Relaxed structures from a DFT study of the reaction O-H* + Hf(MeCp)2Me(OMe) → O-Hf(MeCp)Me(OMe)* + MeCpH (first ligand exchange) on α-cristobalite SiO2(101) with 4.9 single silanols per nm²

They can include metastable forms and reference structures, such as a clean host or a free molecule. Learned potentials proposed many of the starting structures, and made any amorphous part.

A slab (C14H36HfO65Si32), relaxed in r2SCAN+rVV10 with the first 40 atoms held:
148
Lattice="12.8567 0 0 -2.0524 12.6918 0 0 0 27.5" pbc="T T F"
H 7.08 2.814 6
H 3.353 5.987 6
H -0.375 9.16 6
H 8.755 12.333 6
H 1.73 0.184 6.474
H 10.859 3.357 6.474
H 7.132 6.53 6.474
H 3.405 9.703 6.474
O 5.86 1.102 7.332
O 2.133 4.275 7.332
O 11.262 7.448 7.332
O 7.535 10.621 7.332
Si 6.589 2.542 7.355
Si 2.862 5.715 7.355
Si -0.866 8.888 7.355
Si 8.264 12.061 7.355
Si 2.254 0.295 7.843
O 9.267 0.518 7.773
Si 11.383 3.467 7.843
O 5.539 3.691 7.773
Si 7.656 6.64 7.843
O 1.812 6.864 7.773
Si 3.929 9.813 7.843
O 10.941 10.037 7.773
O 0 2.816 7.898
O 9.129 5.989 7.898
O 5.402 9.162 7.898
O 1.675 12.335 7.898
Si 5.232 0.017 8.345
O 2.383 1.84 8.29
Si 1.505 3.19 8.345
O 11.512 5.013 8.29
Si 10.634 6.363 8.345
O 7.785 8.186 8.29
Si 6.907 9.536 8.345
O 4.058 11.358 8.29
O 7.806 2.577 8.414
O 4.078 5.75 8.414
O 0.351 8.923 8.414
O 9.481 12.096 8.414
Si 10.778 11.241 8.84
Si 9.106 1.718 8.851
O 10.406 2.677 8.862
Si 5.376 4.89 8.856
O 6.68 5.844 8.864
Si 1.651 8.068 8.858
O 2.956 9.019 8.864
O -0.773 12.191 8.865
O 5.276 0.636 9.832
O 1.553 3.832 9.821
O 10.635 6.981 9.84
O 6.927 10.163 9.831
O 8.931 1.125 10.341
O 10.544 10.664 10.325
O 5.163 4.321 10.353
O 1.458 7.538 10.376
O 0.065 2.163 11.196
Si 0.873 3.565 11.25
O 5.479 8.475 11.232
O 1.77 11.649 11.234
Si 4.618 0.37 11.278
O 9.172 5.35 11.293
Si 9.978 6.752 11.297
Si 6.257 9.898 11.27
O 3.588 1.577 11.588
O -0.142 4.778 11.573
O 5.236 11.098 11.618
O 9.002 7.983 11.662
Si 11.065 10.883 11.835
Si 9.4 1.344 11.876
Si 5.638 4.495 11.893
Si 1.918 7.723 11.92
O -0.34 10.21 12.018
O 10.877 0.74 12.134
O 7.109 3.874 12.101
O 9.512 2.914 12.231
O 3.391 7.116 12.158
O -1.633 12.447 12.21
Si 12.425 1.122 12.342
O 5.746 6.057 12.297
O 5.766 0.381 12.414
O 2.015 3.549 12.394
Si 8.644 4.268 12.388
O 11.153 6.734 12.416
Si 4.95 7.455 12.382
O 2.004 9.267 12.392
O 7.404 9.901 12.408
Si 1.176 10.662 12.377
Si 3.34 2.681 12.745
Si -0.374 5.875 12.736
O 8.351 0.563 12.817
O 4.593 3.7 12.84
O 0.873 6.899 12.848
Si 8.767 9.127 12.789
O 10.015 10.155 12.82
Si 5.049 12.226 12.776
O -0.183 1.814 13.802
O 5.172 8.17 13.833
O 1.286 11.488 13.755
O 8.779 4.871 13.886
H 0.731 1.778 14.121
O 2.998 1.913 14.142
H 3.284 0.988 14.186
H -0.432 4.169 14.188
H 9.666 5.03 14.225
O -0.639 5.112 14.155
H 6.046 8.076 14.234
H 4.915 10.555 14.236
O 4.886 11.519 14.224
O 8.506 8.505 14.262
H -1.005 8.894 14.291
H 1.214 11.078 14.665
H 9.269 8.341 14.829
H -1.032 11.661 14.872
H 2.837 8.38 14.961
H 10.098 11.623 15.217
C -1.291 8.883 15.335
H 1.082 6.405 15.42
C -1.77 11.433 15.642
H 11.662 6.71 15.847
C 2.531 8.012 15.93
C 11.194 10.019 16.109
H 2.614 12.28 16.082
C 1.601 6.976 16.172
C 11.455 7.723 16.155
O 1.181 10.8 16.241
H -1.624 12.13 16.47
H 3.062 0.129 16.632
H 3.995 10.306 16.569
C 1.748 12.014 16.697
Hf 0.541 9.079 17.012
C 3.001 8.501 17.174
C 11.077 8.145 17.443
H 5.033 9.13 17.372
C 4.029 9.565 17.368
C 10.92 9.555 17.412
C 1.477 6.826 17.574
H 2.072 11.927 17.737
H 0.833 6.125 18.084
C 2.339 7.766 18.187
H 10.635 10.175 18.247
H 10.936 7.511 18.306
H 3.898 10.083 18.32
C 0.53 9.912 19.095
H -0.068 10.83 19.122
H 2.473 7.904 19.249
H 1.542 10.171 19.421
H 0.116 9.24 19.855

A slab (C14H36HfO65Si32), relaxed in r2SCAN+rVV10 with the first 40 atoms held:
148
Lattice="12.8567 0 0 -2.0524 12.6918 0 0 0 27.5" pbc="T T F"
H 7.08 2.814 6
H 3.353 5.987 6
H -0.375 9.16 6
H 8.755 12.333 6
H 1.73 0.184 6.474
H 10.859 3.357 6.474
H 7.132 6.53 6.474
H 3.405 9.703 6.474
O 5.86 1.102 7.332
O 2.133 4.275 7.332
O 11.262 7.448 7.332
O 7.535 10.621 7.332
Si 6.589 2.542 7.355
Si 2.862 5.715 7.355
Si -0.866 8.888 7.355
Si 8.264 12.061 7.355
Si 2.254 0.295 7.843
O 9.267 0.518 7.773
Si 11.383 3.467 7.843
O 5.539 3.691 7.773
Si 7.656 6.64 7.843
O 1.812 6.864 7.773
Si 3.929 9.813 7.843
O 10.941 10.037 7.773
O 0 2.816 7.898
O 9.129 5.989 7.898
O 5.402 9.162 7.898
O 1.675 12.335 7.898
Si 5.232 0.017 8.345
O 2.383 1.84 8.29
Si 1.505 3.19 8.345
O 11.512 5.013 8.29
Si 10.634 6.363 8.345
O 7.785 8.186 8.29
Si 6.907 9.536 8.345
O 4.058 11.358 8.29
O 7.806 2.577 8.414
O 4.078 5.75 8.414
O 0.351 8.923 8.414
O 9.481 12.096 8.414
Si 5.376 4.895 8.843
Si 9.106 1.721 8.853
O 10.408 2.675 8.864
O 6.682 5.844 8.865
Si 1.652 8.067 8.853
O 2.954 9.023 8.862
Si 10.775 11.238 8.852
O -0.773 12.187 8.865
O 5.267 0.626 9.841
O 1.532 3.809 9.835
O 10.667 6.963 9.841
O 6.947 10.182 9.82
O 5.147 4.316 10.329
O 10.532 10.678 10.348
O 8.917 1.163 10.358
O 1.472 7.511 10.357
O 0.075 2.116 11.221
O 5.518 8.489 11.217
Si 4.611 0.38 11.291
Si 0.861 3.534 11.273
O 9.2 5.326 11.301
Si 10.027 6.717 11.3
Si 6.29 9.911 11.262
O 1.722 11.686 11.271
O 3.622 1.611 11.628
O -0.148 4.743 11.626
O 9.023 7.941 11.62
O 5.255 11.103 11.601
Si 5.666 4.52 11.843
Si 9.391 1.355 11.894
Si 1.955 7.709 11.891
Si 11.05 10.84 11.872
O 7.117 3.84 12.023
O -0.339 10.192 12.006
O 10.857 0.72 12.125
O 3.435 7.099 12.107
O 5.819 6.079 12.233
O 9.499 2.906 12.329
O 2.051 9.268 12.312
O -1.667 12.401 12.294
O 5.759 0.346 12.432
Si 12.404 1.09 12.367
O 2.002 3.495 12.418
Si 8.636 4.276 12.398
O 11.189 6.709 12.423
Si 4.984 7.457 12.353
O 7.449 9.922 12.387
Si 1.176 10.621 12.371
O 8.335 0.573 12.834
Si 3.381 2.734 12.769
O 4.604 3.786 12.819
Si -0.322 5.875 12.781
O 0.92 6.905 12.826
Si 8.763 9.056 12.763
Si 5.061 12.211 12.766
O 10.025 10.066 12.856
O -0.276 1.801 13.826
O 8.747 4.981 13.844
O 5.182 8.14 13.819
O 1.331 11.233 13.866
H 1.091 12.153 14.018
H 6.091 8.191 14.146
H 0.624 1.885 14.165
O 3.143 2.009 14.208
H 6.649 2.734 14.229
O -0.422 5.18 14.239
O 8.405 8.325 14.173
H 4.652 10.588 14.241
O 4.975 11.496 14.221
H 12.132 4.267 14.26
H 8.751 7.433 14.303
H 8.686 4.427 14.675
H 3.885 1.995 14.83
H 6.597 5.392 14.88
H 7.644 12.475 15.096
H 10.275 1.445 15.202
C 6.168 2.667 15.193
H 4.908 5.589 15.341
H 5.984 0.461 15.473
C 5.878 5.211 15.678
C 10.176 0.508 15.754
C 5.819 1.458 15.851
H 10.376 5.02 15.858
H 11.189 0.159 15.968
C 5.778 3.759 16.008
O 8.847 3.66 16.11
H 10.903 3.371 16.238
C 10.142 4.132 16.449
H 6.173 5.802 16.547
H 5.597 12.056 16.646
C 9.394 0.671 17.016
C 5.219 1.804 17.088
Hf 7.636 2.484 17.207
C 5.207 3.214 17.186
C 8.164 0.039 17.312
H 10.203 4.398 17.508
H 4.848 1.111 17.828
H 4.821 3.789 18.013
C 9.735 1.463 18.145
H 10.62 2.073 18.242
H 7.118 4.922 18.532
C 7.754 0.427 18.614
C 7.519 3.968 18.89
H 6.864 0.098 19.127
C 8.734 1.301 19.13
H 8.524 4.163 19.281
H 6.905 3.661 19.742
H 8.716 1.774 20.099

A slab (C14H36HfO65Si32), relaxed in r2SCAN+rVV10 with the first 40 atoms held:
148
Lattice="12.8567 0 0 -2.0524 12.6918 0 0 0 27.5" pbc="T T F"
H 7.08 2.814 6
H 3.353 5.987 6
H -0.375 9.16 6
H 8.755 12.333 6
H 1.73 0.184 6.474
H 10.859 3.357 6.474
H 7.132 6.53 6.474
H 3.405 9.703 6.474
O 5.86 1.102 7.332
O 2.133 4.275 7.332
O 11.262 7.448 7.332
O 7.535 10.621 7.332
Si 6.589 2.542 7.355
Si 2.862 5.715 7.355
Si -0.866 8.888 7.355
Si 8.264 12.061 7.355
Si 2.254 0.294 7.843
O 9.266 0.518 7.774
Si 11.383 3.467 7.843
O 5.539 3.691 7.774
Si 7.656 6.64 7.843
O 1.812 6.864 7.774
Si 3.929 9.813 7.843
O 10.942 10.037 7.774
O 0 2.816 7.898
O 9.129 5.989 7.898
O 5.402 9.162 7.898
O 1.675 12.335 7.898
Si 5.232 0.017 8.345
O 2.383 1.84 8.29
Si 1.505 3.19 8.345
O 11.512 5.013 8.29
Si 10.634 6.363 8.345
O 7.785 8.186 8.29
Si 6.907 9.536 8.345
O 4.058 11.358 8.29
O 7.806 2.577 8.414
O 4.078 5.75 8.414
O 0.351 8.923 8.414
O 9.48 12.096 8.414
Si 10.778 11.242 8.84
Si 9.106 1.718 8.851
O 10.406 2.677 8.862
Si 5.375 4.891 8.857
O 6.68 5.844 8.865
Si 1.651 8.069 8.858
O 2.956 9.018 8.864
O -0.773 12.191 8.865
O 5.278 0.63 9.834
O 1.558 3.834 9.819
O 10.634 6.981 9.842
O 6.932 10.157 9.832
O 8.93 1.125 10.34
O 10.539 10.667 10.325
O 5.162 4.325 10.356
O 1.453 7.546 10.379
O 0.067 2.164 11.188
Si 0.875 3.565 11.246
O 5.471 8.479 11.24
O 1.77 11.65 11.247
Si 4.621 0.368 11.281
O 9.161 5.357 11.293
Si 9.976 6.753 11.299
Si 6.256 9.899 11.27
O 3.594 1.579 11.586
O -0.14 4.778 11.565
O 5.241 11.108 11.602
O 9.008 7.987 11.67
Si 11.059 10.889 11.834
Si 9.4 1.349 11.874
Si 5.633 4.499 11.898
Si 1.911 7.729 11.923
O -0.346 10.212 12.013
O 10.878 0.745 12.13
O 7.104 3.879 12.109
O 9.51 2.919 12.225
O 3.382 7.117 12.156
O -1.632 12.452 12.208
Si 12.426 1.127 12.337
O 5.738 6.062 12.304
O 5.768 0.377 12.42
O 2.014 3.547 12.392
Si 8.641 4.272 12.389
O 11.149 6.722 12.42
Si 4.938 7.458 12.387
O 1.993 9.27 12.406
O 7.397 9.9 12.413
Si 1.166 10.666 12.387
Si 3.339 2.679 12.746
Si -0.374 5.866 12.734
O 8.353 0.569 12.817
O 4.588 3.702 12.844
O 0.867 6.898 12.847
Si 8.765 9.133 12.795
O 10.005 10.169 12.82
Si 5.057 12.225 12.77
O -0.183 1.825 13.795
O 5.152 8.169 13.844
O 1.255 11.491 13.768
O 8.787 4.87 13.888
H 0.729 1.781 14.121
O 2.998 1.903 14.138
H 3.261 0.97 14.166
H -0.417 4.152 14.178
H 9.679 5.013 14.222
O -0.626 5.095 14.151
H 6.029 8.079 14.239
H -0.868 9.019 14.213
H 4.934 10.532 14.198
O 4.915 11.496 14.209
O 8.501 8.514 14.269
H 1.16 11.07 14.675
H 9.266 8.305 14.818
H -1.022 11.719 14.847
C -1.233 8.954 15.229
H 1.399 6.699 15.251
H 10.124 11.721 15.267
H 11.694 6.759 15.629
C -1.733 11.482 15.639
H 3.296 8.537 15.694
C 11.453 7.754 15.97
C 11.199 10.046 16.035
H 3.191 11.231 16.129
C 1.691 7.087 16.215
O 1.185 10.687 16.214
H 2.04 12.551 16.379
C 2.699 8.052 16.454
H -1.525 12.137 16.487
C 2.264 11.511 16.635
Hf 0.449 9.034 17.068
C 10.969 8.104 17.248
C 10.819 9.512 17.286
C 1.168 6.693 17.474
H 0.389 5.964 17.636
H 2.406 11.451 17.717
C 2.792 8.279 17.844
H 4.329 9.775 17.84
H 10.762 7.421 18.059
H 10.467 10.087 18.129
C 1.827 7.443 18.47
C 3.804 9.128 18.541
H 4.55 8.494 19.029
H -0.224 10.925 19.026
C 0.268 9.95 19.112
H 3.359 9.754 19.318
H 1.647 7.387 19.533
H 1.241 10.115 19.586
H -0.327 9.356 19.814

A slab (H16O64Si32), relaxed in r2SCAN+rVV10 with the first 40 atoms held:
112
Lattice="12.8567 0 0 -2.0524 12.6918 0 0 0 27.5" pbc="T T F"
H 7.08 2.814 6
H 3.353 5.987 6
H -0.375 9.16 6
H 8.755 12.333 6
H 1.73 0.184 6.474
H 10.859 3.357 6.474
H 7.132 6.53 6.474
H 3.405 9.703 6.474
O 5.86 1.102 7.332
O 2.133 4.275 7.332
O 11.262 7.448 7.332
O 7.535 10.621 7.332
Si 6.589 2.542 7.355
Si 2.862 5.715 7.355
Si -0.866 8.888 7.355
Si 8.264 12.061 7.355
Si 2.254 0.294 7.843
O 9.266 0.518 7.774
Si 11.383 3.467 7.843
O 5.539 3.691 7.774
Si 7.656 6.64 7.843
O 1.812 6.864 7.774
Si 3.929 9.813 7.843
O 10.942 10.037 7.774
O 0 2.816 7.898
O 9.129 5.989 7.898
O 5.402 9.162 7.898
O 1.675 12.335 7.898
Si 5.232 0.017 8.345
O 2.383 1.84 8.29
Si 1.505 3.19 8.345
O 11.512 5.013 8.29
Si 10.634 6.363 8.345
O 7.785 8.186 8.29
Si 6.907 9.536 8.345
O 4.058 11.358 8.29
O 7.806 2.577 8.414
O 4.078 5.75 8.414
O 0.351 8.923 8.414
O 9.48 12.096 8.414
Si 1.647 8.066 8.847
Si 10.781 11.239 8.847
Si 9.105 1.72 8.853
O 10.408 2.674 8.865
Si 5.374 4.892 8.855
O 6.681 5.844 8.865
O 2.955 9.017 8.865
O -0.774 12.194 8.864
O 5.281 0.648 9.829
O 1.517 3.834 9.824
O 10.665 6.988 9.83
O 6.95 10.141 9.843
O 1.412 7.504 10.339
O 10.595 10.652 10.339
O 8.915 1.153 10.355
O 5.152 4.334 10.354
O 1.81 11.62 11.207
Si 4.628 0.353 11.27
O 0.115 2.159 11.267
Si 0.889 3.581 11.287
O 9.224 5.331 11.276
Si 10.032 6.736 11.288
O 5.536 8.453 11.288
Si 6.322 9.865 11.3
O 3.598 1.536 11.635
O 9.017 7.948 11.628
O 5.294 11.068 11.643
O -0.127 4.775 11.664
Si 1.969 7.661 11.848
Si 9.433 1.344 11.878
Si 5.67 4.479 11.882
O 3.431 6.995 11.949
Si -1.733 10.864 11.853
O 7.151 3.853 12.01
O 10.9 0.709 12.074
O -0.269 10.218 12.057
O -1.607 12.426 12.227
O 9.531 2.898 12.299
O 2.131 9.22 12.272
Si 1.272 10.586 12.338
O 5.787 0.327 12.403
Si 12.439 1.096 12.371
O 2.084 3.576 12.374
Si 8.672 4.263 12.367
O 5.786 6.024 12.35
O 11.197 6.748 12.404
Si 4.937 7.399 12.374
O 7.475 9.875 12.437
O 8.4 0.539 12.838
Si 3.372 2.683 12.761
O 4.665 3.65 12.841
Si -0.324 5.917 12.804
O 0.945 6.914 12.842
Si 8.84 9.073 12.778
O 10.088 10.1 12.831
Si 5.093 12.221 12.756
O 1.434 11.292 13.803
O 12.561 1.711 13.864
O 8.872 4.853 13.867
O 5.038 8.015 13.868
H 4.881 8.954 14.003
H 8.541 5.735 14.066
H 0.587 1.918 14.196
O 3.017 1.977 14.183
O 8.69 8.344 14.224
H 2.284 11.175 14.241
O 4.854 11.486 14.201
H 3.272 1.054 14.284
O -0.463 5.296 14.288
H 11.637 4.728 14.459
H 9.403 8.482 14.851
H 5.5 11.649 14.891

A slab (C8H28HfO65Si32), relaxed in r2SCAN+rVV10 with the first 40 atoms held:
134
Lattice="12.8567 0 0 -2.0524 12.6918 0 0 0 27.5" pbc="T T F"
H 7.08 2.814 6
H 3.353 5.987 6
H -0.375 9.16 6
H 8.755 12.333 6
H 1.73 0.184 6.474
H 10.859 3.357 6.474
H 7.132 6.53 6.474
H 3.405 9.703 6.474
O 5.86 1.102 7.332
O 2.133 4.275 7.332
O 11.262 7.448 7.332
O 7.535 10.621 7.332
Si 6.589 2.542 7.355
Si 2.862 5.715 7.355
Si -0.866 8.888 7.355
Si 8.264 12.061 7.355
Si 2.254 0.295 7.843
O 9.267 0.518 7.773
Si 11.383 3.467 7.843
O 5.539 3.691 7.773
Si 7.656 6.64 7.843
O 1.812 6.864 7.773
Si 3.929 9.813 7.843
O 10.941 10.037 7.773
O 0 2.816 7.898
O 9.129 5.989 7.898
O 5.402 9.162 7.898
O 1.675 12.335 7.898
Si 5.232 0.017 8.345
O 2.383 1.84 8.29
Si 1.505 3.19 8.345
O 11.512 5.013 8.29
Si 10.634 6.363 8.345
O 7.785 8.186 8.29
Si 6.907 9.536 8.345
O 4.058 11.358 8.29
O 7.806 2.577 8.414
O 4.078 5.75 8.414
O 0.351 8.923 8.414
O 9.481 12.096 8.414
Si 9.108 1.72 8.853
O 10.407 2.677 8.863
Si 5.379 4.893 8.853
O 6.68 5.849 8.863
Si 1.65 8.064 8.853
O 2.952 9.02 8.864
Si 10.776 11.237 8.852
O -0.774 12.189 8.865
O 5.221 0.63 9.843
O 1.526 3.842 9.816
O 10.664 7.009 9.821
O 6.945 10.183 9.819
O 1.462 7.476 10.346
O 10.541 10.668 10.344
O 8.934 1.151 10.356
O 5.202 4.329 10.358
O 0.12 2.141 11.233
O 9.209 5.343 11.228
O 5.456 8.536 11.214
Si 4.589 0.42 11.317
Si 0.867 3.579 11.258
Si 9.992 6.76 11.259
Si 6.262 9.943 11.252
O 1.733 11.708 11.346
O -0.179 4.766 11.594
O 8.968 7.961 11.594
O 5.257 11.161 11.576
O 3.607 1.652 11.673
Si 9.42 1.366 11.888
Si 5.68 4.557 11.889
Si 1.93 7.687 11.882
Si 11.054 10.845 11.869
O -0.343 10.19 12.029
O 10.893 0.763 12.139
O 3.41 7.088 12.132
O 7.147 3.94 12.152
O 5.807 6.129 12.25
O 9.526 2.933 12.265
O 2.039 9.247 12.265
O -1.659 12.404 12.271
O 5.784 0.438 12.412
Si 12.449 1.11 12.377
O 2.03 3.639 12.373
Si 8.698 4.311 12.375
O 11.15 6.773 12.39
Si 4.951 7.492 12.352
O 7.412 9.941 12.389
Si 1.175 10.609 12.407
Si -0.391 5.896 12.737
Si 8.734 9.079 12.744
Si 5.056 12.266 12.746
O 8.367 0.587 12.837
Si 3.352 2.803 12.791
O 0.888 6.882 12.828
O 10.006 10.072 12.837
O 4.63 3.799 12.854
O -0.171 1.809 13.831
O 8.933 5.004 13.835
O 5.172 8.2 13.812
O 1.303 11.177 13.896
H 6.079 8.169 14.15
H 0.739 1.795 14.162
O 2.973 2.195 14.237
H 9.844 4.97 14.161
O -0.744 5.179 14.159
O 8.379 8.344 14.155
H 4.96 10.548 14.155
O 4.84 11.506 14.169
H -0.366 4.307 14.318
H 8.722 7.452 14.284
H 3.628 1.677 14.759
H 6.085 2.045 14.85
H 3.463 9.033 15.382
O 4.735 0.697 15.624
H 1.486 0.357 15.726
Hf 1.801 11.659 15.723
C 5.895 1.487 15.773
H 6.762 0.858 15.981
C 3.047 9.578 16.219
H 1.012 8.702 16.417
C -0.18 12.32 16.448
H -0.903 11.499 16.494
H 5.758 2.201 16.59
C 1.76 9.397 16.77
H 4.678 11.001 16.765
C 3.69 10.608 16.956
H 1.876 0.114 17.429
C 1.608 10.318 17.836
C 2.808 11.062 17.964
H 0.726 10.44 18.447
H 5.963 0.081 18.64
C 3.084 12.139 18.964
H 4.264 0.082 19.125
H 3.358 11.709 19.931

A slab (C8H28HfO65Si32), relaxed in r2SCAN+rVV10 with the first 40 atoms held:
134
Lattice="12.8567 0 0 -2.0524 12.6918 0 0 0 27.5" pbc="T T F"
H 7.08 2.814 6
H 3.353 5.987 6
H -0.375 9.16 6
H 8.755 12.333 6
H 1.73 0.184 6.474
H 10.859 3.357 6.474
H 7.132 6.53 6.474
H 3.405 9.703 6.474
O 5.86 1.102 7.332
O 2.133 4.275 7.332
O 11.262 7.448 7.332
O 7.535 10.621 7.332
Si 6.589 2.542 7.355
Si 2.862 5.715 7.355
Si -0.866 8.888 7.355
Si 8.264 12.061 7.355
Si 2.254 0.295 7.843
O 9.267 0.518 7.773
Si 11.383 3.467 7.843
O 5.539 3.691 7.773
Si 7.656 6.64 7.843
O 1.812 6.864 7.773
Si 3.929 9.813 7.843
O 10.941 10.037 7.773
O 0 2.816 7.898
O 9.129 5.989 7.898
O 5.402 9.162 7.898
O 1.675 12.335 7.898
Si 5.232 0.017 8.345
O 2.383 1.84 8.29
Si 1.505 3.19 8.345
O 11.512 5.013 8.29
Si 10.634 6.363 8.345
O 7.785 8.186 8.29
Si 6.907 9.536 8.345
O 4.058 11.358 8.29
O 7.806 2.577 8.414
O 4.078 5.75 8.414
O 0.351 8.923 8.414
O 9.481 12.096 8.414
Si 9.108 1.72 8.853
O 10.407 2.677 8.863
Si 5.379 4.893 8.852
O 6.68 5.849 8.863
Si 1.65 8.064 8.853
O 2.952 9.02 8.864
Si 10.776 11.237 8.851
O -0.774 12.188 8.865
O 5.223 0.631 9.843
O 1.527 3.841 9.816
O 10.665 7.009 9.821
O 6.943 10.183 9.819
O 1.463 7.476 10.347
O 10.537 10.668 10.342
O 8.935 1.151 10.356
O 5.202 4.327 10.357
O 0.12 2.14 11.233
O 9.209 5.341 11.226
O 5.457 8.534 11.216
Si 4.59 0.418 11.315
Si 0.867 3.577 11.259
Si 9.993 6.758 11.259
Si 6.262 9.941 11.253
O 1.735 11.705 11.337
O -0.178 4.765 11.595
O 8.969 7.959 11.593
O 5.258 11.158 11.583
O 3.605 1.648 11.673
Si 9.42 1.366 11.888
Si 5.68 4.554 11.888
Si 1.931 7.687 11.883
Si 11.053 10.843 11.867
O -0.343 10.187 12.019
O 10.893 0.761 12.139
O 7.148 3.938 12.149
O 3.411 7.089 12.135
O 5.806 6.125 12.248
O 9.528 2.932 12.265
O 2.039 9.247 12.267
O -1.66 12.402 12.271
O 5.782 0.435 12.413
Si 12.448 1.108 12.377
O 2.03 3.636 12.375
Si 8.698 4.31 12.373
O 11.151 6.77 12.39
Si 4.953 7.49 12.353
O 7.414 9.94 12.389
Si 1.173 10.61 12.4
Si -0.39 5.894 12.738
Si 8.735 9.077 12.743
Si 5.056 12.267 12.749
O 8.366 0.589 12.837
Si 3.353 2.799 12.792
O 0.888 6.882 12.828
O 10.008 10.069 12.837
O 4.631 3.795 12.853
O -0.171 1.806 13.831
O 8.932 5.004 13.833
O 5.179 8.195 13.813
O 1.293 11.186 13.886
H 6.088 8.162 14.147
H 0.739 1.789 14.163
O 2.976 2.191 14.237
H 9.842 4.968 14.161
O -0.742 5.179 14.16
O 8.379 8.341 14.155
H 4.977 10.559 14.171
O 4.84 11.514 14.177
H -0.365 4.306 14.318
H 8.723 7.45 14.283
H 3.628 1.67 14.76
H 6.094 2.016 14.879
H 3.507 9.065 15.353
O 4.72 0.685 15.641
Hf 1.781 11.648 15.719
H 1.493 0.392 15.764
C 5.878 1.474 15.805
H 6.738 0.845 16.044
C 3.056 9.579 16.19
H 1.037 8.654 16.303
H -0.937 11.488 16.41
C -0.204 12.301 16.444
H 5.724 2.201 16.606
C 1.758 9.355 16.698
H 4.639 11.021 16.822
C 3.655 10.601 16.974
H 1.827 0.024 17.456
C 1.554 10.242 17.784
C 2.733 11.008 17.968
H 0.653 10.328 18.371
H 5.842 0.019 18.731
C 2.954 12.065 19.002
H 2.069 12.69 19.135
H 3.184 11.616 19.972

A slab (C8H28HfO65Si32), relaxed in r2SCAN+rVV10 with the first 40 atoms held:
134
Lattice="12.8567 0 0 -2.0524 12.6918 0 0 0 27.5" pbc="T T F"
H 7.08 2.814 6
H 3.353 5.987 6
H -0.375 9.16 6
H 8.755 12.333 6
H 1.73 0.184 6.474
H 10.859 3.357 6.474
H 7.132 6.53 6.474
H 3.405 9.703 6.474
O 5.86 1.102 7.332
O 2.133 4.275 7.332
O 11.262 7.448 7.332
O 7.535 10.621 7.332
Si 6.589 2.542 7.355
Si 2.862 5.715 7.355
Si -0.866 8.888 7.355
Si 8.264 12.061 7.355
Si 2.254 0.295 7.843
O 9.267 0.518 7.773
Si 11.383 3.467 7.843
O 5.539 3.691 7.773
Si 7.656 6.64 7.843
O 1.812 6.864 7.773
Si 3.929 9.813 7.843
O 10.941 10.037 7.773
O 0 2.816 7.898
O 9.129 5.989 7.898
O 5.402 9.162 7.898
O 1.675 12.335 7.898
Si 5.232 0.017 8.345
O 2.383 1.84 8.29
Si 1.505 3.19 8.345
O 11.512 5.013 8.29
Si 10.634 6.363 8.345
O 7.785 8.186 8.29
Si 6.907 9.536 8.345
O 4.058 11.358 8.29
O 7.806 2.577 8.414
O 4.078 5.75 8.414
O 0.351 8.923 8.414
O 9.481 12.096 8.414
Si 9.109 1.72 8.853
O 10.408 2.679 8.863
Si 5.378 4.893 8.855
O 6.681 5.847 8.863
Si 1.649 8.063 8.851
O 2.951 9.019 8.864
Si 10.776 11.237 8.851
O -0.774 12.189 8.865
O 5.229 0.634 9.842
O 1.527 3.849 9.811
O 10.671 7.01 9.82
O 6.932 10.177 9.824
O 1.448 7.463 10.337
O 10.542 10.668 10.344
O 8.949 1.154 10.358
O 5.197 4.333 10.362
O 0.129 2.138 11.221
O 9.201 5.35 11.219
O 5.468 8.526 11.241
Si 4.599 0.409 11.314
Si 0.868 3.581 11.25
Si 9.994 6.761 11.256
Si 6.266 9.937 11.269
O 1.738 11.698 11.319
O -0.184 4.758 11.595
O 8.977 7.967 11.587
O 5.262 11.153 11.608
O 3.605 1.634 11.673
Si 9.424 1.379 11.892
Si 5.676 4.551 11.896
Si 1.929 7.671 11.869
Si 11.058 10.842 11.867
O -0.337 10.19 12.028
O 7.147 3.936 12.145
O 3.406 7.064 12.099
O 10.899 0.779 12.162
O 2.045 9.234 12.236
O 9.535 2.948 12.261
O 5.798 6.118 12.273
O -1.659 12.402 12.273
O 5.783 0.421 12.417
Si 12.459 1.115 12.371
O 2.035 3.638 12.362
Si 8.693 4.319 12.368
O 11.148 6.765 12.391
Si 4.937 7.482 12.367
O 7.431 9.941 12.392
Si 1.19 10.599 12.381
Si -0.392 5.89 12.737
Si 8.746 9.074 12.749
O 8.365 0.612 12.836
Si 3.349 2.79 12.782
O 0.886 6.876 12.822
O 10.02 10.069 12.845
Si 5.069 12.27 12.77
O 4.632 3.776 12.858
O -0.121 1.812 13.825
O 8.923 5.022 13.825
O 5.095 8.18 13.833
O 1.352 11.164 13.867
H 0.816 1.875 14.074
O 2.928 2.181 14.221
H 9.83 4.984 14.159
O -0.74 5.171 14.16
H 8.699 7.41 14.246
H 5.988 8.197 14.201
O 8.419 8.329 14.159
H 4.779 10.61 14.239
O 4.92 11.564 14.22
H -0.376 4.291 14.306
H 3.546 1.641 14.771
H 5.923 1.942 15.065
H -1.491 12.546 15.253
H -1.14 9.894 15.415
O 4.476 0.65 15.76
Hf 1.475 11.64 15.751
H 3.002 9.32 15.94
C 5.65 1.408 15.98
C -0.958 12.025 16.036
C -0.789 10.62 16.134
H 6.477 0.75 16.255
H 3.958 10.717 16.429
H 1.701 2.016 16.59
C 2.981 10.232 16.551
H 5.481 2.139 16.775
C -0.345 12.635 17.165
C -0.042 10.356 17.299
C 1.705 1.402 17.491
H 0.283 9.386 17.641
H 2.893 9.923 17.593
C 0.235 11.598 17.93
H 0.815 1.658 18.07
H 2.578 1.678 18.083
H 0.807 11.732 18.838
